Relaxed structures: Ir(001) on CaF2(111) (fluorite structure)

The metal film is strained to fit the substrate, and the learned potential PET-MAD placed it. DFT then relaxed the substrate's upper half and the film's two nearest planes, with the rest of the film rigid.

The substrate's slab alone (24 Ca and 48 F atoms), relaxed in r2SCAN+rVV10:
72
Lattice="7.6596 0 0 0 13.2668 0 0 0 27.4163" pbc="T T F"
F 0.004 2.212 5.5
F 3.834 2.212 5.5
F 1.919 5.528 5.5
F 5.749 5.528 5.5
F 0.004 8.845 5.5
F 3.834 8.845 5.5
F 1.919 12.162 5.5
F 5.749 12.162 5.5
Ca 1.916 1.104 6.313
Ca 5.746 1.104 6.313
Ca 0.001 4.42 6.313
Ca 3.831 4.42 6.313
Ca 1.916 7.737 6.313
Ca 5.746 7.737 6.313
Ca 0.001 11.054 6.313
Ca 3.831 11.054 6.313
F 0.002 0 7.116
F 3.832 0 7.116
F 1.917 3.316 7.116
F 5.747 3.316 7.116
F 0.002 6.633 7.116
F 3.832 6.633 7.116
F 1.917 9.95 7.116
F 5.747 9.95 7.116
F 1.916 1.105 8.659
F 5.745 1.105 8.659
F 0.001 4.422 8.659
F 3.83 4.422 8.659
F 1.916 7.739 8.659
F 5.745 7.739 8.659
F 0.001 11.056 8.659
F 3.83 11.056 8.659
Ca 0 0 9.454
Ca 3.83 0 9.454
Ca 1.915 3.317 9.454
Ca 5.745 3.317 9.454
Ca 0 6.633 9.454
Ca 3.83 6.633 9.454
Ca 1.915 9.95 9.454
Ca 5.745 9.95 9.454
F 0 2.211 10.252
F 3.83 2.211 10.252
F 1.915 5.528 10.252
F 5.745 5.528 10.252
F 0 8.845 10.252
F 3.83 8.845 10.252
F 1.915 12.161 10.252
F 5.745 12.161 10.252
F 1.913 3.314 11.797
F 5.743 3.314 11.797
F 3.828 6.631 11.797
F 7.658 6.631 11.797
F 1.913 9.947 11.797
F 5.743 9.947 11.797
F 3.828 13.264 11.797
F 7.658 13.264 11.797
Ca 3.825 2.21 12.597
Ca 7.655 2.21 12.597
Ca 1.91 5.526 12.597
Ca 5.74 5.526 12.597
Ca 3.825 8.843 12.597
Ca 7.655 8.843 12.597
Ca 1.91 12.16 12.597
Ca 5.74 12.16 12.597
F 1.911 1.103 13.413
F 5.741 1.103 13.413
F 3.826 4.42 13.413
F 7.656 4.42 13.413
F 1.911 7.736 13.413
F 5.741 7.736 13.413
F 3.826 11.053 13.413
F 7.656 11.053 13.413

The strained film alone (60 Ir atoms), relaxed in r2SCAN+rVV10:
60
Lattice="7.6596 0 0 0 13.2668 0 0 0 27.4163" pbc="T T F"
Ir 1.589 1.545 15.609
Ir 4.143 1.545 15.609
Ir 6.696 1.545 15.609
Ir 1.589 4.199 15.609
Ir 4.143 4.199 15.609
Ir 6.696 4.199 15.609
Ir 1.589 6.852 15.609
Ir 4.143 6.852 15.609
Ir 6.696 6.852 15.609
Ir 1.589 9.505 15.609
Ir 4.143 9.505 15.609
Ir 6.696 9.505 15.609
Ir 1.589 12.159 15.609
Ir 4.143 12.159 15.609
Ir 6.696 12.159 15.609
Ir 0.314 0.218 17.511
Ir 2.867 0.218 17.511
Ir 5.42 0.218 17.511
Ir 0.314 2.872 17.511
Ir 2.867 2.872 17.511
Ir 5.42 2.872 17.511
Ir 0.314 5.525 17.511
Ir 2.867 5.525 17.511
Ir 5.42 5.525 17.511
Ir 0.314 8.179 17.511
Ir 2.867 8.179 17.511
Ir 5.42 8.179 17.511
Ir 0.314 10.832 17.511
Ir 2.867 10.832 17.511
Ir 5.42 10.832 17.511
Ir 1.591 1.546 19.515
Ir 4.144 1.546 19.515
Ir 6.697 1.546 19.515
Ir 1.591 4.199 19.515
Ir 4.144 4.199 19.515
Ir 6.697 4.199 19.515
Ir 1.591 6.853 19.515
Ir 4.144 6.853 19.515
Ir 6.697 6.853 19.515
Ir 1.591 9.506 19.515
Ir 4.144 9.506 19.515
Ir 6.697 9.506 19.515
Ir 1.591 12.159 19.515
Ir 4.144 12.159 19.515
Ir 6.697 12.159 19.515
Ir 0.314 0.219 21.432
Ir 2.867 0.219 21.432
Ir 5.42 0.219 21.432
Ir 0.314 2.873 21.432
Ir 2.867 2.873 21.432
Ir 5.42 2.873 21.432
Ir 0.314 5.526 21.432
Ir 2.867 5.526 21.432
Ir 5.42 5.526 21.432
Ir 0.314 8.179 21.432
Ir 2.867 8.179 21.432
Ir 5.42 8.179 21.432
Ir 0.314 10.833 21.432
Ir 2.867 10.833 21.432
Ir 5.42 10.833 21.432
